Relaxed structures: YOBr on arsenene

In the stack, the two sheets are strained by up to about 3% to share a cell.

The stack (As36Br28O28Y28), relaxed in r2SCAN+rVV10:
120
Lattice="10.7462 0 0 3.1298 18.7159 0 0 0 24.5779" pbc="T T F"
As 3.592 0.008 6.982
As 10.742 0.003 6.993
As 1.717 3.134 6.981
As 5.306 3.114 7.011
As 8.878 3.117 7.015
As 3.44 6.242 7.001
As 7.016 6.226 7.006
As 10.593 6.249 7.002
As 5.152 9.346 6.991
As 1.569 9.367 7.012
As 8.731 9.356 7.007
As 3.283 12.474 7.003
As 6.868 12.469 6.981
As 10.446 12.481 7.024
As 4.996 15.594 6.97
As 8.585 15.598 7.01
As 12.163 15.594 7.024
As 10.298 18.709 7.027
As 6.792 14.548 8.348
As 4.946 17.673 8.337
As 3.51 2.081 8.359
As 7.107 2.072 8.394
As 10.704 2.083 8.363
As 1.658 5.206 8.361
As 5.238 5.191 8.38
As 8.828 5.197 8.381
As 3.379 8.318 8.374
As 6.954 8.304 8.369
As 10.54 8.323 8.379
As 5.099 11.425 8.355
As 8.66 11.434 8.376
As 12.26 11.441 8.389
As 3.243 14.554 8.37
As 10.384 14.557 8.396
As 8.505 17.675 8.382
As 12.117 17.675 8.391
Br 4.383 1.496 11.989
Br 9.731 1.499 11.989
Br 1.749 4.159 11.988
Br 7.119 4.183 11.973
Br 9.87 6.847 11.977
Br 4.497 6.855 11.975
Br 1.873 9.523 11.973
Br 7.249 9.545 11.983
Br 4.615 12.218 11.992
Br 10.006 12.203 11.978
Br 7.387 14.881 12
Br 12.735 14.88 11.985
Br 4.745 17.543 12.008
Br 10.128 17.548 11.98
Y 1.686 1.507 13.647
Y 7.059 1.506 13.642
Y 4.437 4.18 13.643
Y 9.808 4.181 13.643
Y 1.812 6.856 13.642
Y 7.186 6.854 13.641
Y 4.561 9.529 13.643
Y 9.936 9.53 13.641
Y 7.314 12.203 13.645
Y 12.684 12.204 13.642
Y 4.688 14.877 13.648
Y 10.063 14.877 13.643
Y 7.441 17.55 13.647
Y 12.809 17.55 13.645
O 0.31 0.172 14.776
O 2.999 0.172 14.805
O 5.686 0.171 14.776
O 8.37 0.172 14.805
O 3.062 2.845 14.775
O 5.748 2.846 14.802
O 8.434 2.846 14.773
O 11.12 2.846 14.804
O 3.125 5.519 14.799
O 5.811 5.519 14.772
O 8.497 5.519 14.801
O 11.184 5.519 14.771
O 3.188 8.193 14.772
O 5.874 8.192 14.799
O 8.561 8.193 14.77
O 11.248 8.193 14.8
O 3.25 10.866 14.8
O 5.937 10.866 14.773
O 8.625 10.866 14.802
O 11.311 10.866 14.772
O 3.313 13.54 14.775
O 6.001 13.54 14.804
O 8.689 13.539 14.774
O 11.374 13.54 14.804
O 3.376 16.213 14.806
O 6.065 16.213 14.777
O 8.753 16.214 14.805
O 11.437 16.214 14.775
Y 4.373 1.508 15.934
Y 9.744 1.508 15.934
Y 1.749 4.182 15.932
Y 7.122 4.181 15.933
Y 4.499 6.855 15.932
Y 9.872 6.856 15.931
Y 1.876 9.53 15.932
Y 7.249 9.529 15.931
Y 4.625 12.203 15.933
Y 9.999 12.203 15.934
Y 7.377 14.876 15.934
Y 12.748 14.877 15.935
Y 10.126 17.55 15.936
Y 4.752 17.55 15.934
Br 1.685 1.507 17.595
Br 7.058 1.507 17.596
Br 4.435 4.181 17.595
Br 9.808 4.181 17.595
Br 1.811 6.853 17.594
Br 7.184 6.854 17.594
Br 4.561 9.527 17.594
Br 9.934 9.526 17.594
Br 7.311 12.2 17.595
Br 12.684 12.2 17.596
Br 4.688 14.874 17.596
Br 10.061 14.874 17.596
Br 7.438 17.548 17.596
Br 12.811 17.549 17.597
